Relaxed structures from a DFT study of Ru(CH3NC(CH3)NCH2)(Me-amd) adsorbed on Ru(0001)

They can include metastable forms and reference structures, such as a clean host or a free molecule. Learned potentials proposed many of the starting structures, and made any amorphous part.

A slab (C8H17N4Ru101), relaxed in rev-vdW-DF2 with the first 50 atoms held:
130
Lattice="13.5531 0 0 -6.7765 11.7373 0 0 0 25" pbc="T T F"
Ru 0 1.565 6
Ru 2.711 1.565 6
Ru 5.421 1.565 6
Ru 8.132 1.565 6
Ru 10.842 1.565 6
Ru -1.355 3.912 6
Ru 1.355 3.912 6
Ru 4.066 3.912 6
Ru 6.777 3.912 6
Ru 9.487 3.912 6
Ru -2.711 6.26 6
Ru 0 6.26 6
Ru 2.711 6.26 6
Ru 5.421 6.26 6
Ru 8.132 6.26 6
Ru -4.066 8.607 6
Ru -1.355 8.607 6
Ru 1.355 8.607 6
Ru 4.066 8.607 6
Ru 6.776 8.607 6
Ru -5.421 10.955 6
Ru -2.711 10.955 6
Ru 0 10.955 6
Ru 2.711 10.955 6
Ru 5.421 10.955 6
Ru 1.355 0.782 8.138
Ru 4.066 0.782 8.138
Ru 6.777 0.782 8.138
Ru 9.487 0.782 8.138
Ru 12.198 0.782 8.138
Ru 0 3.13 8.138
Ru 2.711 3.13 8.138
Ru 5.421 3.13 8.138
Ru 8.132 3.13 8.138
Ru 10.843 3.13 8.138
Ru -1.355 5.477 8.138
Ru 1.355 5.477 8.138
Ru 4.066 5.477 8.138
Ru 6.777 5.477 8.138
Ru 9.487 5.477 8.138
Ru -2.711 7.825 8.138
Ru 0 7.825 8.138
Ru 2.711 7.825 8.138
Ru 5.421 7.825 8.138
Ru 8.132 7.825 8.138
Ru -4.066 10.172 8.138
Ru -1.355 10.172 8.138
Ru 1.355 10.172 8.138
Ru 4.066 10.172 8.138
Ru 6.777 10.172 8.138
Ru 8.141 1.533 10.237
Ru -0.001 1.563 10.277
Ru 2.716 1.566 10.273
Ru 5.424 1.57 10.292
Ru 10.855 1.568 10.263
Ru -1.35 3.916 10.265
Ru 1.363 3.916 10.281
Ru 4.081 3.912 10.29
Ru 6.777 3.924 10.255
Ru 9.5 3.912 10.261
Ru -2.713 6.258 10.281
Ru 0.001 6.264 10.283
Ru 2.705 6.26 10.258
Ru 5.408 6.262 10.265
Ru 8.135 6.263 10.295
Ru -4.067 8.616 10.277
Ru -1.362 8.603 10.277
Ru 1.348 8.604 10.277
Ru 4.061 8.608 10.274
Ru 6.781 8.613 10.266
Ru -0.002 10.941 10.269
Ru 2.715 10.946 10.259
Ru -5.419 10.96 10.275
Ru -2.712 10.959 10.278
Ru 5.423 10.961 10.272
Ru 6.758 0.74 12.321
Ru 1.352 0.789 12.345
Ru 4.06 0.766 12.339
Ru 12.22 0.771 12.341
Ru 8.191 3.047 12.296
Ru 0.014 3.127 12.34
Ru 2.678 3.122 12.338
Ru -1.322 5.491 12.34
Ru 1.354 5.473 12.337
Ru -2.712 7.836 12.339
Ru -0.009 7.827 12.344
Ru 2.711 7.83 12.331
Ru 5.389 7.886 12.313
Ru 8.156 7.885 12.335
Ru 1.354 10.14 12.331
Ru -4.067 10.19 12.346
Ru -1.357 10.164 12.339
Ru 4.073 10.177 12.334
Ru 6.773 10.183 12.339
Ru 9.466 0.753 12.362
Ru 5.413 3.138 12.447
Ru 10.848 3.151 12.391
Ru 4.066 5.463 12.435
Ru 9.499 5.468 12.416
Ru 6.735 5.632 12.415
N 8.798 2.654 14.309
C 8.882 1.229 14.4
C 10.003 3.461 14.419
Ru 7.378 4.156 14.382
N 9.419 4.811 14.45
N 6.144 5.757 14.434
N 5.34 3.651 14.47
C 4.852 5.053 14.458
H 7.902 0.811 14.686
H 5.549 7.738 14.931
H 9.668 0.858 15.073
H 7.293 7.393 15.066
C 6.293 6.97 15.231
H 5.226 1.733 15.293
H 11.39 2.084 15.337
H 3.668 2.595 15.253
H -2.544 5.917 15.334
H 9.424 6.712 15.328
C 4.753 2.714 15.429
H 3.58 6.498 15.428
C 10.976 3.085 15.516
H -1.729 3.781 15.529
H 2.955 4.847 15.454
C 3.871 5.446 15.541
C 9.926 5.745 15.459
H 6.157 6.755 16.306
H 4.913 3.055 16.467
H 10.483 3.094 16.508
H 9.737 5.372 16.482
H 4.294 5.301 16.555

A slab (C8H17N4Ru101), relaxed in rev-vdW-DF2 with the first 50 atoms held:
130
Lattice="13.5531 0 0 -6.7765 11.7373 0 0 0 25" pbc="T T F"
Ru 0 1.565 6
Ru 2.711 1.565 6
Ru 5.421 1.565 6
Ru 8.132 1.565 6
Ru 10.842 1.565 6
Ru -1.355 3.912 6
Ru 1.355 3.912 6
Ru 4.066 3.912 6
Ru 6.777 3.912 6
Ru 9.487 3.912 6
Ru -2.711 6.26 6
Ru 0 6.26 6
Ru 2.711 6.26 6
Ru 5.421 6.26 6
Ru 8.132 6.26 6
Ru -4.066 8.607 6
Ru -1.355 8.607 6
Ru 1.355 8.607 6
Ru 4.066 8.607 6
Ru 6.776 8.607 6
Ru -5.421 10.955 6
Ru -2.711 10.955 6
Ru 0 10.955 6
Ru 2.711 10.955 6
Ru 5.421 10.955 6
Ru 1.355 0.782 8.138
Ru 4.066 0.782 8.138
Ru 6.777 0.782 8.138
Ru 9.487 0.782 8.138
Ru 12.198 0.782 8.138
Ru 0 3.13 8.138
Ru 2.711 3.13 8.138
Ru 5.421 3.13 8.138
Ru 8.132 3.13 8.138
Ru 10.843 3.13 8.138
Ru -1.355 5.477 8.138
Ru 1.355 5.477 8.138
Ru 4.066 5.477 8.138
Ru 6.777 5.477 8.138
Ru 9.487 5.477 8.138
Ru -2.711 7.825 8.138
Ru 0 7.825 8.138
Ru 2.711 7.825 8.138
Ru 5.421 7.825 8.138
Ru 8.132 7.825 8.138
Ru -4.066 10.172 8.138
Ru -1.355 10.172 8.138
Ru 1.355 10.172 8.138
Ru 4.066 10.172 8.138
Ru 6.777 10.172 8.138
Ru -2.733 10.984 10.23
Ru -0.006 1.565 10.275
Ru 2.706 1.566 10.26
Ru 5.419 1.574 10.26
Ru 8.138 1.566 10.273
Ru 10.837 1.562 10.275
Ru -1.358 3.906 10.273
Ru 1.357 3.912 10.274
Ru 4.069 3.909 10.271
Ru 6.774 3.913 10.276
Ru 9.487 3.917 10.277
Ru -2.704 6.269 10.285
Ru -0.004 6.258 10.273
Ru 2.712 6.262 10.267
Ru 5.419 6.256 10.273
Ru 8.131 6.261 10.274
Ru -4.056 8.604 10.303
Ru -1.356 8.596 10.265
Ru 1.352 8.6 10.289
Ru 4.06 8.606 10.278
Ru 6.775 8.607 10.274
Ru -5.42 10.95 10.284
Ru 2.715 10.947 10.284
Ru 0.021 10.967 10.258
Ru 5.417 10.952 10.284
Ru -1.358 10.243 12.239
Ru 1.32 0.803 12.331
Ru 6.789 0.81 12.314
Ru 9.489 0.793 12.34
Ru 12.198 0.778 12.343
Ru 0.002 3.126 12.336
Ru 2.711 3.136 12.337
Ru 5.421 3.13 12.338
Ru 8.132 3.136 12.342
Ru 10.837 3.123 12.341
Ru -1.363 5.425 12.335
Ru 1.364 5.447 12.321
Ru 4.066 5.474 12.342
Ru 6.769 5.468 12.343
Ru 9.483 5.455 12.335
Ru 2.75 7.805 12.335
Ru 5.423 7.817 12.346
Ru 8.083 7.795 12.33
Ru 4.078 10.167 12.346
Ru 6.749 10.174 12.339
Ru 4.044 0.794 12.398
Ru 0.059 7.763 12.408
Ru 1.346 10.164 12.415
Ru -2.756 7.79 12.495
Ru -4.078 10.136 12.458
N -2.834 10.434 14.312
Ru -1.236 9.084 14.39
C 3.883 0.125 14.455
N -3.122 8.233 14.509
C -3.856 9.5 14.535
N 0.738 9.956 14.602
N 0.338 7.758 14.68
H 7.305 0.27 14.955
H 2.963 0.468 14.95
H 4.78 0.497 14.972
H -0.447 5.852 15.024
H 1.329 5.91 15.038
C 1.169 8.75 15.089
H -2.852 6.331 15.333
C 0.414 6.456 15.34
H 9.008 6.87 15.3
H 7.816 8.975 15.431
H -5.416 10.711 15.371
C 1.062 11.15 15.392
H 2.14 11.384 15.351
C -3.505 7.201 15.473
C -4.949 9.733 15.54
H 2.78 7.589 15.882
H 3.065 9.35 15.86
C 2.31 8.57 16.031
H 0.403 6.569 16.438
H 0.747 11.025 16.444
H -3.409 7.572 16.509
H -4.553 9.698 16.572
H 1.974 8.637 17.081

A slab (C8H17N4Ru101), relaxed in rev-vdW-DF2 with the first 50 atoms held:
130
Lattice="13.5531 0 0 -6.7765 11.7373 0 0 0 25" pbc="T T F"
Ru 0 1.565 6
Ru 2.711 1.565 6
Ru 5.421 1.565 6
Ru 8.132 1.565 6
Ru 10.842 1.565 6
Ru -1.355 3.912 6
Ru 1.355 3.912 6
Ru 4.066 3.912 6
Ru 6.777 3.912 6
Ru 9.487 3.912 6
Ru -2.711 6.26 6
Ru 0 6.26 6
Ru 2.711 6.26 6
Ru 5.421 6.26 6
Ru 8.132 6.26 6
Ru -4.066 8.607 6
Ru -1.355 8.607 6
Ru 1.355 8.607 6
Ru 4.066 8.607 6
Ru 6.776 8.607 6
Ru -5.421 10.955 6
Ru -2.711 10.955 6
Ru 0 10.955 6
Ru 2.711 10.955 6
Ru 5.421 10.955 6
Ru 1.355 0.782 8.138
Ru 4.066 0.782 8.138
Ru 6.777 0.782 8.138
Ru 9.487 0.782 8.138
Ru 12.198 0.782 8.138
Ru 0 3.13 8.138
Ru 2.711 3.13 8.138
Ru 5.421 3.13 8.138
Ru 8.132 3.13 8.138
Ru 10.843 3.13 8.138
Ru -1.355 5.477 8.138
Ru 1.355 5.477 8.138
Ru 4.066 5.477 8.138
Ru 6.777 5.477 8.138
Ru 9.487 5.477 8.138
Ru -2.711 7.825 8.138
Ru 0 7.825 8.138
Ru 2.711 7.825 8.138
Ru 5.421 7.825 8.138
Ru 8.132 7.825 8.138
Ru -4.066 10.172 8.138
Ru -1.355 10.172 8.138
Ru 1.355 10.172 8.138
Ru 4.066 10.172 8.138
Ru 6.777 10.172 8.138
Ru -2.692 10.976 10.242
Ru -0.007 1.568 10.269
Ru 2.703 1.572 10.267
Ru 5.426 1.577 10.26
Ru 8.136 1.564 10.275
Ru 10.833 1.569 10.28
Ru -1.355 3.917 10.281
Ru 1.355 3.912 10.278
Ru 4.065 3.912 10.277
Ru 6.775 3.913 10.274
Ru 9.487 3.914 10.277
Ru -2.707 6.272 10.291
Ru -0.004 6.264 10.268
Ru 2.709 6.261 10.277
Ru 5.414 6.261 10.271
Ru 8.133 6.258 10.261
Ru -4.065 8.587 10.254
Ru -1.373 8.6 10.302
Ru 1.355 8.603 10.28
Ru 4.062 8.607 10.274
Ru 6.77 8.604 10.283
Ru -5.431 10.967 10.257
Ru 0.008 10.959 10.27
Ru 2.714 10.954 10.278
Ru 5.414 10.961 10.271
Ru 6.798 0.786 12.333
Ru 9.482 0.78 12.345
Ru 12.165 0.802 12.338
Ru -0.003 3.139 12.342
Ru 2.707 3.147 12.342
Ru 5.423 3.139 12.337
Ru 8.13 3.138 12.339
Ru 10.843 3.132 12.343
Ru 9.475 5.435 12.335
Ru -1.342 5.46 12.337
Ru 1.357 5.471 12.344
Ru 4.066 5.472 12.345
Ru 6.772 5.479 12.329
Ru 0.022 7.819 12.339
Ru 2.71 7.822 12.347
Ru 5.399 7.798 12.338
Ru 8.1 7.81 12.349
Ru -4.035 10.23 12.286
Ru -1.305 10.185 12.319
Ru 1.364 10.171 12.34
Ru 4.054 10.17 12.338
Ru 1.31 0.76 12.395
Ru 4.096 0.784 12.381
Ru 6.766 10.163 12.386
Ru -2.702 7.794 12.524
N -4.073 10.949 14.254
C 3.867 0.039 14.408
N 7.35 10.283 14.426
C -5.401 11.517 14.402
Ru -4.509 8.958 14.457
N -2.771 7.787 14.706
H -2.049 11.169 14.727
H 6.803 6.358 15.041
H -1.139 9.078 14.984
H 3.722 0.889 15.09
N 8.768 7.037 15.194
C -3.51 6.745 15.287
H -0.771 7.378 15.321
H 5.796 9.19 15.287
H 5.522 10.947 15.304
H 1.763 1.68 15.356
C -1.545 8.158 15.426
C 6.288 10.161 15.428
C 1.163 0.776 15.52
H 0.111 1.092 15.543
H -1.94 5.312 15.481
H 7.94 5.145 15.689
C 7.683 6.215 15.689
H 10.008 4.71 15.965
C -2.882 5.584 15.979
H 1.43 0.341 16.503
H -1.752 8.328 16.498
H 6.696 10.215 16.453
H 7.414 6.526 16.713
H -2.662 5.836 17.031

A slab (C8H17N4Ru101), relaxed in rev-vdW-DF2 with the first 50 atoms held:
130
Lattice="13.5531 0 0 -6.7765 11.7373 0 0 0 25" pbc="T T F"
Ru 0 1.565 6
Ru 2.711 1.565 6
Ru 5.421 1.565 6
Ru 8.132 1.565 6
Ru 10.842 1.565 6
Ru -1.355 3.912 6
Ru 1.355 3.912 6
Ru 4.066 3.912 6
Ru 6.777 3.912 6
Ru 9.487 3.912 6
Ru -2.711 6.26 6
Ru 0 6.26 6
Ru 2.711 6.26 6
Ru 5.421 6.26 6
Ru 8.132 6.26 6
Ru -4.066 8.607 6
Ru -1.355 8.607 6
Ru 1.355 8.607 6
Ru 4.066 8.607 6
Ru 6.776 8.607 6
Ru -5.421 10.955 6
Ru -2.711 10.955 6
Ru 0 10.955 6
Ru 2.711 10.955 6
Ru 5.421 10.955 6
Ru 1.355 0.782 8.138
Ru 4.066 0.782 8.138
Ru 6.777 0.782 8.138
Ru 9.487 0.782 8.138
Ru 12.198 0.782 8.138
Ru 0 3.13 8.138
Ru 2.711 3.13 8.138
Ru 5.421 3.13 8.138
Ru 8.132 3.13 8.138
Ru 10.843 3.13 8.138
Ru -1.355 5.477 8.138
Ru 1.355 5.477 8.138
Ru 4.066 5.477 8.138
Ru 6.777 5.477 8.138
Ru 9.487 5.477 8.138
Ru -2.711 7.825 8.138
Ru 0 7.825 8.138
Ru 2.711 7.825 8.138
Ru 5.421 7.825 8.138
Ru 8.132 7.825 8.138
Ru -4.066 10.172 8.138
Ru -1.355 10.172 8.138
Ru 1.355 10.172 8.138
Ru 4.066 10.172 8.138
Ru 6.777 10.172 8.138
Ru -2.743 10.974 10.242
Ru -0.005 1.57 10.273
Ru 2.708 1.567 10.264
Ru 5.415 1.569 10.271
Ru 8.141 1.569 10.274
Ru 10.84 1.564 10.275
Ru -1.357 3.911 10.274
Ru 1.36 3.91 10.278
Ru 4.07 3.906 10.272
Ru 6.774 3.911 10.278
Ru 9.489 3.918 10.277
Ru -2.699 6.277 10.288
Ru -0.003 6.263 10.278
Ru 2.716 6.261 10.265
Ru 5.424 6.256 10.273
Ru 8.133 6.257 10.273
Ru -4.056 8.597 10.286
Ru -1.354 8.598 10.266
Ru 1.353 8.602 10.292
Ru 4.064 8.605 10.278
Ru 6.777 8.607 10.276
Ru -5.434 10.961 10.261
Ru 0.025 10.966 10.252
Ru 2.716 10.95 10.282
Ru 5.414 10.951 10.281
Ru -1.349 10.238 12.238
Ru 1.333 0.796 12.326
Ru 6.8 0.815 12.312
Ru 9.501 0.796 12.337
Ru 12.205 0.78 12.34
Ru 0.001 3.127 12.336
Ru 2.715 3.13 12.34
Ru 5.427 3.136 12.343
Ru 8.141 3.141 12.341
Ru 10.843 3.127 12.342
Ru -1.364 5.435 12.336
Ru 1.382 5.433 12.318
Ru 4.073 5.47 12.343
Ru 6.772 5.467 12.345
Ru 9.487 5.464 12.337
Ru 2.757 7.801 12.328
Ru 5.431 7.817 12.346
Ru 8.09 7.797 12.329
Ru 4.08 10.167 12.345
Ru 6.753 10.172 12.334
Ru 4.068 0.754 12.404
Ru 0.083 7.767 12.444
Ru -4.111 10.146 12.372
Ru 1.363 10.159 12.412
Ru -2.744 7.838 12.5
C 4.186 0.199 14.546
N -3.084 8.38 14.492
Ru -1.148 9.118 14.462
C -3.71 9.72 14.493
N 0.364 7.677 14.578
N 0.873 9.941 14.551
N -2.538 10.53 14.602
H 7.493 0.28 14.778
H -0.463 5.769 14.817
H 3.276 0.62 14.996
H 5.097 0.653 14.951
H 1.269 5.865 15.215
C 0.303 6.398 15.293
H 8.949 7.125 15.287
C 0.897 8.755 15.254
H 7.883 9.289 15.281
H -5.236 10.999 15.313
C 1.11 11.158 15.345
H -2.948 6.479 15.356
C -3.547 7.392 15.469
C -4.839 9.986 15.462
H 2.19 11.333 15.48
H 0.601 11.114 16.323
H 0.043 6.535 16.354
H -3.44 7.777 16.498
H 2.325 7.774 16.487
H -4.499 9.888 16.51
C 1.585 8.587 16.578
H 2.116 9.499 16.865
H 0.891 8.319 17.386
